Relaxed structures from a DFT study of an adlayer of NO on Ir(111)

They can include metastable forms and reference structures, such as a clean host or a free molecule. Learned potentials proposed many of the starting structures, and made any amorphous part.

A slab (Ir96N10O10), relaxed in rev-vdW-DF2 with the first 64 atoms held:
116
Lattice="10.9144 0 0 -5.4572 9.4522 0 0 0 27.5" pbc="T T F"
Ir 1.364 0.788 6
Ir 4.093 0.788 6
Ir 6.822 0.788 6
Ir 9.55 0.788 6
Ir 0 3.151 6
Ir 2.729 3.151 6
Ir 5.457 3.151 6
Ir 8.186 3.151 6
Ir -1.364 5.514 6
Ir 1.364 5.514 6
Ir 4.093 5.514 6
Ir 6.822 5.514 6
Ir -2.729 7.877 6
Ir 0 7.877 6
Ir 2.729 7.877 6
Ir 5.457 7.877 6
Ir 0 0 8.228
Ir 2.729 0 8.228
Ir 5.457 0 8.228
Ir 8.186 0 8.228
Ir -1.364 2.363 8.228
Ir 1.364 2.363 8.228
Ir 4.093 2.363 8.228
Ir 6.822 2.363 8.228
Ir -2.729 4.726 8.228
Ir 0 4.726 8.228
Ir 2.729 4.726 8.228
Ir 5.457 4.726 8.228
Ir -4.093 7.089 8.228
Ir -1.364 7.089 8.228
Ir 1.364 7.089 8.228
Ir 4.093 7.089 8.228
Ir 0 1.575 10.456
Ir 2.729 1.575 10.456
Ir 5.457 1.575 10.456
Ir 8.186 1.575 10.456
Ir -1.364 3.938 10.456
Ir 1.364 3.938 10.456
Ir 4.093 3.938 10.456
Ir 6.822 3.938 10.456
Ir -2.729 6.301 10.456
Ir 0 6.301 10.456
Ir 2.729 6.301 10.456
Ir 5.457 6.301 10.456
Ir -4.093 8.665 10.456
Ir -1.364 8.665 10.456
Ir 1.364 8.665 10.456
Ir 4.093 8.665 10.456
Ir 1.364 0.788 12.684
Ir 4.093 0.788 12.684
Ir 6.822 0.788 12.684
Ir 9.55 0.788 12.684
Ir 0 3.151 12.684
Ir 2.729 3.151 12.684
Ir 5.457 3.151 12.684
Ir 8.186 3.151 12.684
Ir -1.364 5.514 12.684
Ir 1.364 5.514 12.684
Ir 4.093 5.514 12.684
Ir 6.822 5.514 12.684
Ir -2.729 7.877 12.684
Ir 0 7.877 12.684
Ir 2.729 7.877 12.684
Ir 5.457 7.877 12.684
Ir -1.361 2.374 14.904
Ir 1.365 2.362 14.877
Ir 4.096 2.372 14.902
Ir 6.823 2.362 14.885
Ir -2.714 4.722 14.9
Ir -0.014 4.713 14.918
Ir 2.75 4.714 14.91
Ir 5.45 4.719 14.902
Ir -4.091 7.104 14.915
Ir -1.364 7.089 14.876
Ir 1.368 7.108 14.918
Ir 4.094 7.089 14.877
Ir -5.441 9.443 14.914
Ir -2.74 9.443 14.915
Ir 0.01 9.442 14.9
Ir 2.72 9.444 14.904
Ir 0.011 1.571 17.144
Ir 2.748 1.572 17.144
Ir 5.501 1.586 17.123
Ir 8.174 1.582 17.123
Ir 6.834 3.895 17.123
Ir 1.384 3.951 17.096
Ir -2.716 6.285 17.142
Ir 0.026 6.286 17.097
Ir 2.727 6.278 17.096
Ir 5.47 6.286 17.144
Ir -1.344 8.662 17.142
Ir 4.102 8.657 17.144
Ir -1.351 3.931 17.35
Ir 4.107 3.93 17.353
Ir -4.079 8.656 17.374
Ir 1.377 8.656 17.35
N 4.166 0.815 18.516
N 9.509 0.811 18.517
N 1.374 2.423 18.499
N 6.835 5.437 18.516
N -1.304 7.054 18.499
N 4.045 7.05 18.498
N -1.354 3.928 19.124
N 4.122 3.922 19.127
N -4.077 8.656 19.146
N 1.379 8.662 19.124
O 4.157 0.809 19.736
O 9.509 0.811 19.737
O 1.377 2.433 19.718
O 6.834 5.447 19.736
O -1.291 7.046 19.718
O 4.038 7.043 19.718
O -1.34 3.934 20.278
O 4.132 3.915 20.28
O 1.38 8.645 20.278
O -4.078 8.656 20.3

A slab (Ir96N10O10), relaxed in rev-vdW-DF2 with the first 64 atoms held:
116
Lattice="10.9144 0 0 -5.4572 9.4522 0 0 0 27.5" pbc="T T F"
Ir 1.364 0.788 6
Ir 4.093 0.788 6
Ir 6.822 0.788 6
Ir 9.55 0.788 6
Ir 0 3.151 6
Ir 2.729 3.151 6
Ir 5.457 3.151 6
Ir 8.186 3.151 6
Ir -1.364 5.514 6
Ir 1.364 5.514 6
Ir 4.093 5.514 6
Ir 6.822 5.514 6
Ir -2.729 7.877 6
Ir 0 7.877 6
Ir 2.729 7.877 6
Ir 5.457 7.877 6
Ir 0 0 8.228
Ir 2.729 0 8.228
Ir 5.457 0 8.228
Ir 8.186 0 8.228
Ir -1.364 2.363 8.228
Ir 1.364 2.363 8.228
Ir 4.093 2.363 8.228
Ir 6.822 2.363 8.228
Ir -2.729 4.726 8.228
Ir 0 4.726 8.228
Ir 2.729 4.726 8.228
Ir 5.457 4.726 8.228
Ir -4.093 7.089 8.228
Ir -1.364 7.089 8.228
Ir 1.364 7.089 8.228
Ir 4.093 7.089 8.228
Ir 0 1.575 10.456
Ir 2.729 1.575 10.456
Ir 5.457 1.575 10.456
Ir 8.186 1.575 10.456
Ir -1.364 3.938 10.456
Ir 1.364 3.938 10.456
Ir 4.093 3.938 10.456
Ir 6.822 3.938 10.456
Ir -2.729 6.301 10.456
Ir 0 6.301 10.456
Ir 2.729 6.301 10.456
Ir 5.457 6.301 10.456
Ir -4.093 8.665 10.456
Ir -1.364 8.665 10.456
Ir 1.364 8.665 10.456
Ir 4.093 8.665 10.456
Ir 1.364 0.788 12.684
Ir 4.093 0.788 12.684
Ir 6.822 0.788 12.684
Ir 9.55 0.788 12.684
Ir 0 3.151 12.684
Ir 2.729 3.151 12.684
Ir 5.457 3.151 12.684
Ir 8.186 3.151 12.684
Ir -1.364 5.514 12.684
Ir 1.364 5.514 12.684
Ir 4.093 5.514 12.684
Ir 6.822 5.514 12.684
Ir -2.729 7.877 12.684
Ir 0 7.877 12.684
Ir 2.729 7.877 12.684
Ir 5.457 7.877 12.684
Ir -1.361 2.377 14.913
Ir 1.362 2.362 14.872
Ir 4.098 2.382 14.918
Ir 6.827 2.366 14.877
Ir -2.716 4.71 14.902
Ir -0.01 4.712 14.904
Ir 2.743 4.72 14.909
Ir 5.45 4.721 14.911
Ir -4.093 7.099 14.901
Ir -1.365 7.083 14.89
Ir 1.371 7.102 14.904
Ir 4.095 7.091 14.881
Ir -5.445 9.444 14.903
Ir -2.747 9.443 14.911
Ir 0.027 9.448 14.909
Ir 2.724 9.443 14.906
Ir 5.452 1.547 17.097
Ir 0.018 1.557 17.147
Ir 2.761 1.553 17.09
Ir 8.193 1.56 17.148
Ir 1.378 3.929 17.147
Ir 6.838 3.932 17.148
Ir -2.685 6.306 17.125
Ir -0.013 6.3 17.12
Ir -1.348 8.634 17.052
Ir 2.739 6.296 17.154
Ir 5.477 6.297 17.152
Ir 4.111 8.655 17.157
Ir -1.352 3.955 17.349
Ir 4.107 3.894 17.368
Ir -4.009 8.654 17.362
Ir 1.31 8.654 17.36
N 9.563 0.781 18.542
N 1.432 2.325 18.499
N 6.772 2.324 18.502
N 1.322 5.529 18.518
N 6.893 5.534 18.521
N 4.101 7.08 18.531
N 4.108 3.909 19.141
N -1.35 3.951 19.125
N -3.982 8.648 19.135
N 1.295 8.643 19.134
O 1.441 2.317 19.718
O 6.771 2.315 19.721
O 1.321 5.526 19.738
O 6.883 5.53 19.741
O 4.106 7.08 19.746
O 9.563 0.784 19.757
O -1.344 3.949 20.279
O 4.103 3.903 20.295
O -3.902 8.65 20.287
O 1.238 8.625 20.287

A slab (Ir96N12O12), relaxed in rev-vdW-DF2 with the first 64 atoms held:
120
Lattice="10.9144 0 0 -5.4572 9.4522 0 0 0 27.5" pbc="T T F"
Ir 1.364 0.788 6
Ir 4.093 0.788 6
Ir 6.822 0.788 6
Ir 9.55 0.788 6
Ir 0 3.151 6
Ir 2.729 3.151 6
Ir 5.457 3.151 6
Ir 8.186 3.151 6
Ir -1.364 5.514 6
Ir 1.364 5.514 6
Ir 4.093 5.514 6
Ir 6.822 5.514 6
Ir -2.729 7.877 6
Ir 0 7.877 6
Ir 2.729 7.877 6
Ir 5.457 7.877 6
Ir 0 0 8.228
Ir 2.729 0 8.228
Ir 5.457 0 8.228
Ir 8.186 0 8.228
Ir -1.364 2.363 8.228
Ir 1.364 2.363 8.228
Ir 4.093 2.363 8.228
Ir 6.822 2.363 8.228
Ir -2.729 4.726 8.228
Ir 0 4.726 8.228
Ir 2.729 4.726 8.228
Ir 5.457 4.726 8.228
Ir -4.093 7.089 8.228
Ir -1.364 7.089 8.228
Ir 1.364 7.089 8.228
Ir 4.093 7.089 8.228
Ir 0 1.575 10.456
Ir 2.729 1.575 10.456
Ir 5.457 1.575 10.456
Ir 8.186 1.575 10.456
Ir -1.364 3.938 10.456
Ir 1.364 3.938 10.456
Ir 4.093 3.938 10.456
Ir 6.822 3.938 10.456
Ir -2.729 6.301 10.456
Ir 0 6.301 10.456
Ir 2.729 6.301 10.456
Ir 5.457 6.301 10.456
Ir -4.093 8.665 10.456
Ir -1.364 8.665 10.456
Ir 1.364 8.665 10.456
Ir 4.093 8.665 10.456
Ir 1.364 0.788 12.684
Ir 4.093 0.788 12.684
Ir 6.822 0.788 12.684
Ir 9.55 0.788 12.684
Ir 0 3.151 12.684
Ir 2.729 3.151 12.684
Ir 5.457 3.151 12.684
Ir 8.186 3.151 12.684
Ir -1.364 5.514 12.684
Ir 1.364 5.514 12.684
Ir 4.093 5.514 12.684
Ir 6.822 5.514 12.684
Ir -2.729 7.877 12.684
Ir 0 7.877 12.684
Ir 2.729 7.877 12.684
Ir 5.457 7.877 12.684
Ir -1.359 2.375 14.911
Ir 1.369 2.361 14.877
Ir 4.098 2.374 14.91
Ir 6.826 2.361 14.877
Ir -2.713 4.717 14.91
Ir -0.007 4.717 14.91
Ir 2.745 4.718 14.91
Ir 5.45 4.717 14.911
Ir -4.088 7.1 14.91
Ir -1.36 7.087 14.877
Ir 1.369 7.101 14.911
Ir 4.098 7.087 14.877
Ir -5.441 9.444 14.91
Ir -2.736 9.443 14.911
Ir 0.016 9.444 14.91
Ir 2.722 9.443 14.91
Ir 0.015 1.57 17.146
Ir 2.737 1.572 17.143
Ir 5.472 1.57 17.146
Ir 8.194 1.572 17.143
Ir 1.377 3.93 17.146
Ir 6.834 3.93 17.146
Ir -2.714 6.296 17.146
Ir 0.008 6.298 17.143
Ir 2.743 6.296 17.146
Ir 5.466 6.298 17.143
Ir -1.351 8.656 17.146
Ir 4.106 8.656 17.146
Ir -1.354 3.933 17.37
Ir 4.103 3.934 17.37
Ir -4.082 8.661 17.37
Ir 1.374 8.659 17.37
N 4.108 0.781 18.527
N 9.565 0.78 18.527
N 1.371 2.361 18.527
N 6.828 2.36 18.527
N 1.379 5.507 18.527
N 6.836 5.506 18.526
N -1.358 7.086 18.527
N 4.099 7.087 18.527
N -1.351 3.932 19.147
N 4.106 3.933 19.147
N -4.08 8.658 19.147
N 1.378 8.658 19.146
O 4.105 0.783 19.743
O 9.561 0.782 19.743
O 1.372 2.36 19.743
O 6.829 2.36 19.743
O 1.375 5.509 19.744
O 6.833 5.508 19.743
O -1.357 7.086 19.743
O 4.101 7.086 19.743
O -1.348 3.93 20.299
O 4.11 3.932 20.299
O -4.077 8.656 20.299
O 1.382 8.657 20.299

A slab (Ir96N12O12), relaxed in rev-vdW-DF2 with the first 64 atoms held:
120
Lattice="10.9144 0 0 -5.4572 9.4522 0 0 0 27.5" pbc="T T F"
Ir 1.364 0.788 6
Ir 4.093 0.788 6
Ir 6.822 0.788 6
Ir 9.55 0.788 6
Ir 0 3.151 6
Ir 2.729 3.151 6
Ir 5.457 3.151 6
Ir 8.186 3.151 6
Ir -1.364 5.514 6
Ir 1.364 5.514 6
Ir 4.093 5.514 6
Ir 6.822 5.514 6
Ir -2.729 7.877 6
Ir 0 7.877 6
Ir 2.729 7.877 6
Ir 5.457 7.877 6
Ir 0 0 8.228
Ir 2.729 0 8.228
Ir 5.457 0 8.228
Ir 8.186 0 8.228
Ir -1.364 2.363 8.228
Ir 1.364 2.363 8.228
Ir 4.093 2.363 8.228
Ir 6.822 2.363 8.228
Ir -2.729 4.726 8.228
Ir 0 4.726 8.228
Ir 2.729 4.726 8.228
Ir 5.457 4.726 8.228
Ir -4.093 7.089 8.228
Ir -1.364 7.089 8.228
Ir 1.364 7.089 8.228
Ir 4.093 7.089 8.228
Ir 0 1.575 10.456
Ir 2.729 1.575 10.456
Ir 5.457 1.575 10.456
Ir 8.186 1.575 10.456
Ir -1.364 3.938 10.456
Ir 1.364 3.938 10.456
Ir 4.093 3.938 10.456
Ir 6.822 3.938 10.456
Ir -2.729 6.301 10.456
Ir 0 6.301 10.456
Ir 2.729 6.301 10.456
Ir 5.457 6.301 10.456
Ir -4.093 8.665 10.456
Ir -1.364 8.665 10.456
Ir 1.364 8.665 10.456
Ir 4.093 8.665 10.456
Ir 1.364 0.788 12.684
Ir 4.093 0.788 12.684
Ir 6.822 0.788 12.684
Ir 9.55 0.788 12.684
Ir 0 3.151 12.684
Ir 2.729 3.151 12.684
Ir 5.457 3.151 12.684
Ir 8.186 3.151 12.684
Ir -1.364 5.514 12.684
Ir 1.364 5.514 12.684
Ir 4.093 5.514 12.684
Ir 6.822 5.514 12.684
Ir -2.729 7.877 12.684
Ir 0 7.877 12.684
Ir 2.729 7.877 12.684
Ir 5.457 7.877 12.684
Ir -1.362 2.371 14.905
Ir 1.376 2.35 14.892
Ir 4.096 2.364 14.895
Ir 6.815 2.352 14.895
Ir -0.008 4.7 14.884
Ir 2.745 4.713 14.908
Ir 5.447 4.713 14.914
Ir 8.196 4.702 14.877
Ir -4.091 7.102 14.88
Ir -1.36 7.114 14.947
Ir 1.369 7.105 14.886
Ir 4.096 7.088 14.871
Ir -5.442 9.444 14.895
Ir 2.721 9.443 14.898
Ir -2.735 9.447 14.959
Ir 0.012 9.448 14.953
Ir 0.014 1.562 17.147
Ir 8.197 1.569 17.144
Ir -2.74 6.23 17.059
Ir 0.04 6.227 17.064
Ir 2.744 6.305 17.142
Ir 5.474 6.305 17.137
Ir 4.11 8.663 17.129
Ir 2.751 1.575 17.188
Ir 5.464 1.572 17.195
Ir 1.374 3.93 17.153
Ir 6.847 3.938 17.154
Ir 4.111 3.982 17.326
Ir -1.351 8.45 17.328
Ir -4.054 8.647 17.327
Ir 1.358 8.645 17.326
Ir -1.347 3.943 17.357
N 9.565 0.782 18.53
N 1.326 2.386 18.533
N 6.879 2.388 18.534
N 1.336 5.545 18.526
N 6.893 5.555 18.53
N 4.104 7.109 18.515
N 4.107 1.353 18.634
N -1.348 3.982 19.135
N 4.114 4.098 19.107
N -1.345 8.134 19.146
N -4.142 8.674 19.108
N 1.452 8.675 19.105
O 9.563 0.785 19.746
O 1.32 2.396 19.749
O 1.33 5.564 19.745
O 6.894 5.574 19.749
O 4.111 7.133 19.732
O 4.101 1.354 19.829
O 6.895 2.398 19.75
O -1.328 7.307 19.981
O 4.129 4.306 20.243
O -1.334 4.051 20.285
O -4.129 8.802 20.257
O 1.467 8.783 20.257

A slab (Ir96N13O13), relaxed in rev-vdW-DF2 with the first 64 atoms held:
122
Lattice="10.9144 0 0 -5.4572 9.4522 0 0 0 27.5" pbc="T T F"
Ir 1.364 0.788 6
Ir 4.093 0.788 6
Ir 6.822 0.788 6
Ir 9.55 0.788 6
Ir 0 3.151 6
Ir 2.729 3.151 6
Ir 5.457 3.151 6
Ir 8.186 3.151 6
Ir -1.364 5.514 6
Ir 1.364 5.514 6
Ir 4.093 5.514 6
Ir 6.822 5.514 6
Ir -2.729 7.877 6
Ir 0 7.877 6
Ir 2.729 7.877 6
Ir 5.457 7.877 6
Ir 0 0 8.228
Ir 2.729 0 8.228
Ir 5.457 0 8.228
Ir 8.186 0 8.228
Ir -1.364 2.363 8.228
Ir 1.364 2.363 8.228
Ir 4.093 2.363 8.228
Ir 6.822 2.363 8.228
Ir -2.729 4.726 8.228
Ir 0 4.726 8.228
Ir 2.729 4.726 8.228
Ir 5.457 4.726 8.228
Ir -4.093 7.089 8.228
Ir -1.364 7.089 8.228
Ir 1.364 7.089 8.228
Ir 4.093 7.089 8.228
Ir 0 1.575 10.456
Ir 2.729 1.575 10.456
Ir 5.457 1.575 10.456
Ir 8.186 1.575 10.456
Ir -1.364 3.938 10.456
Ir 1.364 3.938 10.456
Ir 4.093 3.938 10.456
Ir 6.822 3.938 10.456
Ir -2.729 6.301 10.456
Ir 0 6.301 10.456
Ir 2.729 6.301 10.456
Ir 5.457 6.301 10.456
Ir -4.093 8.665 10.456
Ir -1.364 8.665 10.456
Ir 1.364 8.665 10.456
Ir 4.093 8.665 10.456
Ir 1.364 0.788 12.684
Ir 4.093 0.788 12.684
Ir 6.822 0.788 12.684
Ir 9.55 0.788 12.684
Ir 0 3.151 12.684
Ir 2.729 3.151 12.684
Ir 5.457 3.151 12.684
Ir 8.186 3.151 12.684
Ir -1.364 5.514 12.684
Ir 1.364 5.514 12.684
Ir 4.093 5.514 12.684
Ir 6.822 5.514 12.684
Ir -2.729 7.877 12.684
Ir 0 7.877 12.684
Ir 2.729 7.877 12.684
Ir 5.457 7.877 12.684
Ir 1.368 2.361 14.829
Ir 9.542 2.345 14.898
Ir 4.105 2.352 14.892
Ir -2.719 4.721 14.86
Ir 0.011 4.742 14.898
Ir 2.727 4.74 14.896
Ir 5.459 4.722 14.858
Ir -4.088 7.09 14.858
Ir -2.713 9.448 14.892
Ir 5.444 9.447 14.896
Ir 5.46 -0.001 14.98
Ir 6.824 2.349 14.951
Ir -1.35 7.094 14.951
Ir 1.367 7.088 14.983
Ir 4.087 7.093 14.951
Ir 2.732 9.451 14.983
Ir -1.336 3.923 17.095
Ir 4.097 3.923 17.101
Ir 6.833 3.953 17.117
Ir -2.736 6.285 17.117
Ir 5.491 6.282 17.122
Ir -4.078 8.669 17.101
Ir 0.042 1.58 17.154
Ir 2.72 1.581 17.155
Ir 1.382 3.9 17.153
Ir 5.457 1.589 17.302
Ir 8.219 1.59 17.304
Ir 0.004 6.266 17.304
Ir 2.75 6.271 17.299
Ir -1.376 8.658 17.302
Ir 1.376 8.659 17.29
Ir 4.13 8.663 17.3
N 1.385 0.716 18.536
N -0.039 3.174 18.533
N 2.802 3.17 18.535
N -2.662 4.688 18.498
N 5.408 4.688 18.506
N -4.084 7.151 18.506
N 5.396 1.701 19.087
N 8.286 1.706 19.087
N -0.061 6.15 19.087
N 2.822 6.156 19.082
N -1.503 8.654 19.087
N 1.379 8.656 19.082
N 4.266 8.658 19.083
O 1.384 0.686 19.748
O -0.068 3.19 19.745
O 2.826 3.186 19.748
O -2.638 4.675 19.71
O 5.393 4.674 19.718
O -4.08 7.171 19.718
O 2.85 6.13 20.245
O 4.303 8.651 20.245
O 5.395 1.714 20.25
O 8.309 1.718 20.251
O -0.057 6.123 20.25
O -1.515 8.644 20.25
O 1.394 8.648 20.258

A slab (Ir96N13O13), relaxed in rev-vdW-DF2 with the first 64 atoms held:
122
Lattice="10.9144 0 0 -5.4572 9.4522 0 0 0 27.5" pbc="T T F"
Ir 1.364 0.788 6
Ir 4.093 0.788 6
Ir 6.822 0.788 6
Ir 9.55 0.788 6
Ir 0 3.151 6
Ir 2.729 3.151 6
Ir 5.457 3.151 6
Ir 8.186 3.151 6
Ir -1.364 5.514 6
Ir 1.364 5.514 6
Ir 4.093 5.514 6
Ir 6.822 5.514 6
Ir -2.729 7.877 6
Ir 0 7.877 6
Ir 2.729 7.877 6
Ir 5.457 7.877 6
Ir 0 0 8.228
Ir 2.729 0 8.228
Ir 5.457 0 8.228
Ir 8.186 0 8.228
Ir -1.364 2.363 8.228
Ir 1.364 2.363 8.228
Ir 4.093 2.363 8.228
Ir 6.822 2.363 8.228
Ir -2.729 4.726 8.228
Ir 0 4.726 8.228
Ir 2.729 4.726 8.228
Ir 5.457 4.726 8.228
Ir -4.093 7.089 8.228
Ir -1.364 7.089 8.228
Ir 1.364 7.089 8.228
Ir 4.093 7.089 8.228
Ir 0 1.575 10.456
Ir 2.729 1.575 10.456
Ir 5.457 1.575 10.456
Ir 8.186 1.575 10.456
Ir -1.364 3.938 10.456
Ir 1.364 3.938 10.456
Ir 4.093 3.938 10.456
Ir 6.822 3.938 10.456
Ir -2.729 6.301 10.456
Ir 0 6.301 10.456
Ir 2.729 6.301 10.456
Ir 5.457 6.301 10.456
Ir -4.093 8.665 10.456
Ir -1.364 8.665 10.456
Ir 1.364 8.665 10.456
Ir 4.093 8.665 10.456
Ir 1.364 0.788 12.684
Ir 4.093 0.788 12.684
Ir 6.822 0.788 12.684
Ir 9.55 0.788 12.684
Ir 0 3.151 12.684
Ir 2.729 3.151 12.684
Ir 5.457 3.151 12.684
Ir 8.186 3.151 12.684
Ir -1.364 5.514 12.684
Ir 1.364 5.514 12.684
Ir 4.093 5.514 12.684
Ir 6.822 5.514 12.684
Ir -2.729 7.877 12.684
Ir 0 7.877 12.684
Ir 2.729 7.877 12.684
Ir 5.457 7.877 12.684
Ir 2.73 0.005 14.858
Ir 6.833 2.347 14.899
Ir 9.544 2.345 14.903
Ir 1.37 2.36 14.858
Ir 4.089 2.359 14.858
Ir -2.723 4.723 14.855
Ir 0.012 4.74 14.903
Ir 2.732 4.743 14.912
Ir 5.454 4.74 14.9
Ir -1.345 7.087 14.899
Ir 6.808 7.085 14.9
Ir 0.015 9.443 14.908
Ir 5.444 9.441 14.912
Ir 1.366 7.09 14.99
Ir 4.093 7.089 14.989
Ir 2.729 9.45 14.989
Ir 0.043 1.578 17.147
Ir -1.359 3.935 17.098
Ir 1.383 3.9 17.146
Ir 4.107 3.908 17.145
Ir 6.839 3.935 17.101
Ir -2.716 6.288 17.101
Ir -4.06 8.668 17.145
Ir 5.444 1.584 17.153
Ir -1.378 8.672 17.153
Ir 2.743 1.567 17.285
Ir 8.197 1.575 17.309
Ir 0.006 6.293 17.309
Ir 2.737 6.264 17.3
Ir 5.473 6.292 17.307
Ir 1.349 8.674 17.301
Ir 4.13 8.676 17.3
N -0.08 3.197 18.519
N 5.567 3.196 18.523
N -2.72 4.721 18.484
N -2.713 7.759 18.523
N 1.268 0.711 18.588
N 4.23 0.708 18.589
N 2.747 3.272 18.588
N 8.205 1.726 19.092
N -0.121 6.21 19.092
N 2.741 6.189 19.089
N 5.604 6.216 19.089
N 1.289 8.708 19.091
N 4.196 8.71 19.089
O -0.111 3.215 19.732
O 5.596 3.214 19.736
O -2.716 4.718 19.7
O -2.715 7.724 19.736
O 1.242 0.699 19.796
O 4.253 0.695 19.797
O 2.744 3.301 19.796
O 5.64 6.196 20.248
O 8.211 1.743 20.251
O -0.133 6.195 20.251
O 2.752 6.187 20.257
O 1.304 8.699 20.259
O 4.204 8.7 20.257

A slab (Ir96N13O13), relaxed in rev-vdW-DF2 with the first 64 atoms held:
122
Lattice="10.9144 0 0 -5.4572 9.4522 0 0 0 27.5" pbc="T T F"
Ir 1.364 0.788 6
Ir 4.093 0.788 6
Ir 6.822 0.788 6
Ir 9.55 0.788 6
Ir 0 3.151 6
Ir 2.729 3.151 6
Ir 5.457 3.151 6
Ir 8.186 3.151 6
Ir -1.364 5.514 6
Ir 1.364 5.514 6
Ir 4.093 5.514 6
Ir 6.822 5.514 6
Ir -2.729 7.877 6
Ir 0 7.877 6
Ir 2.729 7.877 6
Ir 5.457 7.877 6
Ir 0 0 8.228
Ir 2.729 0 8.228
Ir 5.457 0 8.228
Ir 8.186 0 8.228
Ir -1.364 2.363 8.228
Ir 1.364 2.363 8.228
Ir 4.093 2.363 8.228
Ir 6.822 2.363 8.228
Ir -2.729 4.726 8.228
Ir 0 4.726 8.228
Ir 2.729 4.726 8.228
Ir 5.457 4.726 8.228
Ir -4.093 7.089 8.228
Ir -1.364 7.089 8.228
Ir 1.364 7.089 8.228
Ir 4.093 7.089 8.228
Ir 0 1.575 10.456
Ir 2.729 1.575 10.456
Ir 5.457 1.575 10.456
Ir 8.186 1.575 10.456
Ir -1.364 3.938 10.456
Ir 1.364 3.938 10.456
Ir 4.093 3.938 10.456
Ir 6.822 3.938 10.456
Ir -2.729 6.301 10.456
Ir 0 6.301 10.456
Ir 2.729 6.301 10.456
Ir 5.457 6.301 10.456
Ir -4.093 8.665 10.456
Ir -1.364 8.665 10.456
Ir 1.364 8.665 10.456
Ir 4.093 8.665 10.456
Ir 1.364 0.788 12.684
Ir 4.093 0.788 12.684
Ir 6.822 0.788 12.684
Ir 9.55 0.788 12.684
Ir 0 3.151 12.684
Ir 2.729 3.151 12.684
Ir 5.457 3.151 12.684
Ir 8.186 3.151 12.684
Ir -1.364 5.514 12.684
Ir 1.364 5.514 12.684
Ir 4.093 5.514 12.684
Ir 6.822 5.514 12.684
Ir -2.729 7.877 12.684
Ir 0 7.877 12.684
Ir 2.729 7.877 12.684
Ir 5.457 7.877 12.684
Ir -1.351 2.355 14.875
Ir 6.813 2.353 14.878
Ir -2.724 4.738 14.878
Ir 0.004 4.726 14.863
Ir 2.733 4.727 14.871
Ir 5.461 4.724 14.866
Ir 1.371 7.085 14.872
Ir 4.094 7.085 14.871
Ir 2.731 9.448 14.863
Ir 0.01 0.006 14.952
Ir 5.453 0.005 14.96
Ir 1.364 2.351 14.953
Ir 4.098 2.351 14.956
Ir -4.08 7.091 14.956
Ir -1.371 7.09 14.96
Ir -2.725 9.45 14.989
Ir 8.203 1.58 17.11
Ir -1.359 3.921 17.11
Ir 1.37 3.948 17.125
Ir 4.115 3.95 17.128
Ir 6.849 3.923 17.105
Ir 0.029 6.275 17.14
Ir 5.458 6.278 17.128
Ir 1.402 8.653 17.14
Ir 4.088 8.655 17.125
Ir 0.009 1.571 17.322
Ir 2.747 1.597 17.311
Ir 5.484 1.573 17.325
Ir -2.713 6.28 17.325
Ir 2.742 6.294 17.272
Ir -4.102 8.639 17.31
Ir -1.331 8.646 17.309
N 8.199 0.102 18.516
N 8.203 3.141 18.502
N -0.082 4.664 18.516
N 5.56 4.667 18.511
N 2.738 4.59 18.562
N 4.216 7.15 18.561
N 1.257 7.151 18.568
N -0.111 1.64 19.104
N 5.611 1.646 19.105
N 2.749 1.669 19.097
N -2.713 6.133 19.105
N -4.163 8.601 19.097
N -1.262 8.606 19.095
O 8.205 0.134 19.728
O 8.201 3.142 19.718
O -0.107 4.643 19.728
O 5.591 4.649 19.722
O 2.737 4.552 19.769
O 1.234 7.164 19.776
O 4.248 7.169 19.769
O 5.658 1.647 20.263
O -0.125 1.651 20.264
O 2.769 1.664 20.265
O -2.689 6.094 20.263
O -4.15 8.588 20.265
O -1.239 8.594 20.263
